Relaxed structures: AgIn2AsSe2

In AgIn2AsSe2, every In atom was replaced by Al or Sc. Each began in the structure of AgIn2AsSe2, and the atoms and the lattice relaxed within its symmetry.

AgIn2AsSe2 (I-4m2), relaxed in PBEsol (VASP):
{"group": "I-4m2", "cell": {"a": 4.264, "c": 18.263}, "sites": [["Ag", "2a", 0, 0, 0], ["As", "2c", 0, 0.5, 0.25], ["In", "4e", 0, 0, 0.3336], ["Se", "4f", 0, 0.5, 0.5818]]}

AgIn2AsSe2 (I-4m2), relaxed in WC (GPAW):
{"group": "I-4m2", "cell": {"a": 4.257, "c": 18.265}, "sites": [["Ag", "2a", 0, 0, 0], ["As", "2c", 0, 0.5, 0.25], ["In", "4e", 0, 0, 0.3334], ["Se", "4f", 0, 0.5, 0.5821]]}

AgIn2AsSe2 (I-4m2), relaxed in optB88-vdW (Quantum ESPRESSO):
{"group": "I-4m2", "cell": {"a": 4.318, "c": 18.614}, "sites": [["Ag", "2a", 0, 0, 0], ["As", "2c", 0, 0.5, 0.25], ["In", "4e", 0, 0, 0.3331], ["Se", "4f", 0, 0.5, 0.5832]]}

AgIn2AsSe2 (I-4m2), relaxed in MS2 (GPAW):
{"group": "I-4m2", "cell": {"a": 4.26, "c": 18.482}, "sites": [["Ag", "2a", 0, 0, 0], ["As", "2c", 0, 0.5, 0.25], ["In", "4e", 0, 0, 0.3327], ["Se", "4f", 0, 0.5, 0.584]]}

AgIn2AsSe2 (I-4m2), relaxed in MS0 (VASP):
{"group": "I-4m2", "cell": {"a": 4.286, "c": 18.492}, "sites": [["Ag", "2a", 0, 0, 0], ["As", "2c", 0, 0.5, 0.25], ["In", "4e", 0, 0, 0.3328], ["Se", "4f", 0, 0.5, 0.5835]]}

AgIn2AsSe2 (I-4m2), relaxed in r2SCANh (VASP):
{"group": "I-4m2", "cell": {"a": 4.253, "c": 18.611}, "sites": [["Ag", "2a", 0, 0, 0], ["As", "2c", 0, 0.5, 0.25], ["In", "4e", 0, 0, 0.3322], ["Se", "4f", 0, 0.5, 0.5854]]}

AgIn2AsSe2 (I-4m2), relaxed in HSE06 (VASP):
{"group": "I-4m2", "cell": {"a": 4.268, "c": 18.667}, "sites": [["Ag", "2a", 0, 0, 0], ["As", "2c", 0, 0.5, 0.25], ["In", "4e", 0, 0, 0.332], ["Se", "4f", 0, 0.5, 0.5859]]}

AgAl2AsSe2 (I-4m2), relaxed in PBEsol (VASP):
{"group": "I-4m2", "cell": {"a": 3.982, "c": 17.978}, "sites": [["Ag", "2a", 0, 0, 0], ["Al", "4e", 0, 0, 0.3291], ["As", "2c", 0, 0.5, 0.25], ["Se", "4f", 0, 0.5, 0.5933]]}

AgAl2AsSe2 (I-4m2), relaxed in MS0 (VASP):
{"group": "I-4m2", "cell": {"a": 3.992, "c": 18.173}, "sites": [["Ag", "2a", 0, 0, 0], ["Al", "4e", 0, 0, 0.3284], ["As", "2c", 0, 0.5, 0.25], ["Se", "4f", 0, 0.5, 0.595]]}

AgAl2AsSe2 (I-4m2), relaxed in HSE06 (VASP):
{"group": "I-4m2", "cell": {"a": 3.978, "c": 18.322}, "sites": [["Ag", "2a", 0, 0, 0], ["Al", "4e", 0, 0, 0.3275], ["As", "2c", 0, 0.5, 0.25], ["Se", "4f", 0, 0.5, 0.5968]]}

AgAl2AsSe2 (I-4m2), relaxed in WC (SIESTA):
{"group": "I-4m2", "cell": {"a": 3.995, "c": 18.223}, "sites": [["Ag", "2a", 0, 0, 0], ["Al", "4e", 0, 0, 0.3284], ["As", "2c", 0, 0.5, 0.25], ["Se", "4f", 0, 0.5, 0.5943]]}

AgSc2AsSe2 (I-4m2), relaxed in PBEsol (VASP):
{"group": "I-4m2", "cell": {"a": 4.308, "c": 17.392}, "sites": [["Ag", "2a", 0, 0, 0], ["As", "2c", 0, 0.5, 0.25], ["Sc", "4e", 0, 0, 0.3357], ["Se", "4f", 0, 0.5, 0.5846]]}

AgSc2AsSe2 (I-4m2), relaxed in optB88-vdW (Quantum ESPRESSO):
{"group": "I-4m2", "cell": {"a": 4.332, "c": 17.831}, "sites": [["Ag", "2a", 0, 0, 0], ["As", "2c", 0, 0.5, 0.25], ["Sc", "4e", 0, 0, 0.3346], ["Se", "4f", 0, 0.5, 0.5872]]}

AgSc2AsSe2 (I-4m2), relaxed in MS0 (VASP):
{"group": "I-4m2", "cell": {"a": 4.348, "c": 17.832}, "sites": [["Ag", "2a", 0, 0, 0], ["As", "2c", 0, 0.5, 0.25], ["Sc", "4e", 0, 0, 0.3357], ["Se", "4f", 0, 0.5, 0.5846]]}

AgSc2AsSe2 (I-4m2), relaxed in r2SCANh (VASP):
{"group": "I-4m2", "cell": {"a": 4.312, "c": 17.938}, "sites": [["Ag", "2a", 0, 0, 0], ["As", "2c", 0, 0.5, 0.25], ["Sc", "4e", 0, 0, 0.3347], ["Se", "4f", 0, 0.5, 0.5867]]}

AgSc2AsSe2 (I-4m2), relaxed in HSE06 (VASP):
{"group": "I-4m2", "cell": {"a": 4.324, "c": 17.981}, "sites": [["Ag", "2a", 0, 0, 0], ["As", "2c", 0, 0.5, 0.25], ["Sc", "4e", 0, 0, 0.3344], ["Se", "4f", 0, 0.5, 0.5876]]}

AgSc2AsSe2 (I-4m2), relaxed in WC (SIESTA):
{"group": "I-4m2", "cell": {"a": 4.345, "c": 17.197}, "sites": [["Ag", "2a", 0, 0, 0], ["As", "2c", 0, 0.5, 0.25], ["Sc", "4e", 0, 0, 0.335], ["Se", "4f", 0, 0.5, 0.5864]]}

AgSc2AsSe2 (I-4m2), held on the lattice of AgIn2AsSe2, relaxed in r2SCAN (VASP):
{"group": "I-4m2", "cell": {"a": 4.274, "c": 18.559}, "sites": [["Ag", "2a", 0, 0, 0], ["As", "2c", 0, 0.5, 0.25], ["Sc", "4e", 0, 0, 0.3345], ["Se", "4f", 0, 0.5, 0.5869]]}

AgSc2AsSe2 (I-4m2), held on the lattice of AgIn2AsSe2, relaxed in PBEsol (VASP):
{"group": "I-4m2", "cell": {"a": 4.264, "c": 18.263}, "sites": [["Ag", "2a", 0, 0, 0], ["As", "2c", 0, 0.5, 0.25], ["Sc", "4e", 0, 0, 0.3353], ["Se", "4f", 0, 0.5, 0.5852]]}

AgSc2AsSe2 (I-4m2), held on the lattice of AgIn2AsSe2, relaxed in MS0 (VASP):
{"group": "I-4m2", "cell": {"a": 4.285, "c": 18.503}, "sites": [["Ag", "2a", 0, 0, 0], ["As", "2c", 0, 0.5, 0.25], ["Sc", "4e", 0, 0, 0.3355], ["Se", "4f", 0, 0.5, 0.5849]]}

AgSc2AsSe2 (I-4m2), held on the lattice of AgIn2AsSe2, relaxed in HSE06 (VASP):
{"group": "I-4m2", "cell": {"a": 4.269, "c": 18.672}, "sites": [["Ag", "2a", 0, 0, 0], ["As", "2c", 0, 0.5, 0.25], ["Sc", "4e", 0, 0, 0.334], ["Se", "4f", 0, 0.5, 0.5881]]}

AgSc2AsSe2 (I-4m2), held on the lattice of AgIn2AsSe2, relaxed in WC (SIESTA):
{"group": "I-4m2", "cell": {"a": 4.292, "c": 18.426}, "sites": [["Ag", "2a", 0, 0, 0], ["As", "2c", 0, 0.5, 0.25], ["Sc", "4e", 0, 0, 0.3344], ["Se", "4f", 0, 0.5, 0.5873]]}
